Relaxed crystal structures

BaPdSi3 (I4mm), relaxed in r2SCAN:
{"group": "I4mm", "cell": {"a": 4.408, "c": 10.27}, "sites": [["Ba", "2a", 0, 0, 0], ["Pd", "2a", 0, 0, 0.3531], ["Si", "2a", 0, 0, 0.6144], ["Si", "4b", 0, 0.5, 0.2455]]}

BaIrSi3 (I4mm), relaxed in r2SCAN:
{"group": "I4mm", "cell": {"a": 4.388, "c": 10.069}, "sites": [["Ba", "2a", 0, 0, 0], ["Ir", "2a", 0, 0, 0.3492], ["Si", "2a", 0, 0, 0.5953], ["Si", "4b", 0, 0.5, 0.2455]]}

YRhSi3 (I4mm), relaxed in PBEsol:
{"group": "I4mm", "cell": {"a": 4.132, "c": 9.719}, "sites": [["Y", "2a", 0, 0, 0], ["Rh", "2a", 0, 0, 0.346], ["Si", "2a", 0, 0, 0.5829], ["Si", "4b", 0, 0.5, 0.234]]}

BaPtAlSi2 (I4mm), relaxed in r2SCAN:
{"group": "I4mm", "cell": {"a": 4.472, "c": 10.292}, "sites": [["Ba", "2a", 0, 0, 0], ["Pt", "2a", 0, 0, 0.3522], ["Al", "2a", 0, 0, 0.606], ["Si", "4b", 0, 0.5, 0.2505]]}

YPtSi3 (I4mm), relaxed in PBEsol:
{"group": "I4mm", "cell": {"a": 4.237, "c": 9.489}, "sites": [["Y", "2a", 0, 0, 0], ["Pt", "2a", 0, 0, 0.3544], ["Si", "2a", 0, 0, 0.6009], ["Si", "4b", 0, 0.5, 0.2362]]}

ThPtSi3 (I4mm), relaxed in PBEsol:
{"group": "I4mm", "cell": {"a": 4.301, "c": 9.46}, "sites": [["Th", "2a", 0, 0, 0], ["Pt", "2a", 0, 0, 0.3545], ["Si", "2a", 0, 0, 0.6082], ["Si", "4b", 0, 0.5, 0.2385]]}

YPdSi3 (I4mm), relaxed in r2SCAN:
{"group": "I4mm", "cell": {"a": 4.253, "c": 9.528}, "sites": [["Y", "2a", 0, 0, 0], ["Pd", "2a", 0, 0, 0.3554], ["Si", "2a", 0, 0, 0.6025], ["Si", "4b", 0, 0.5, 0.2368]]}

CaPdSi3 (I4mm), relaxed in PBEsol:
{"group": "I4mm", "cell": {"a": 4.18, "c": 9.918}, "sites": [["Ca", "2a", 0, 0, 0], ["Pd", "2a", 0, 0, 0.3614], ["Si", "2a", 0, 0, 0.6011], ["Si", "4b", 0, 0.5, 0.2412]]}

CaPdGeSi2 (I4mm), relaxed in PBEsol:
{"group": "I4mm", "cell": {"a": 4.238, "c": 10.054}, "sites": [["Ca", "2a", 0, 0, 0], ["Pd", "2a", 0, 0, 0.3525], ["Ge", "2a", 0, 0, 0.5964], ["Si", "4b", 0, 0.5, 0.2423]]}

CaIrGeSi2 (I4mm), relaxed in r2SCAN:
{"group": "I4mm", "cell": {"a": 4.224, "c": 10.067}, "sites": [["Ca", "2a", 0, 0, 0], ["Ir", "2a", 0, 0, 0.3452], ["Ge", "2a", 0, 0, 0.5869], ["Si", "4b", 0, 0.5, 0.2416]]}
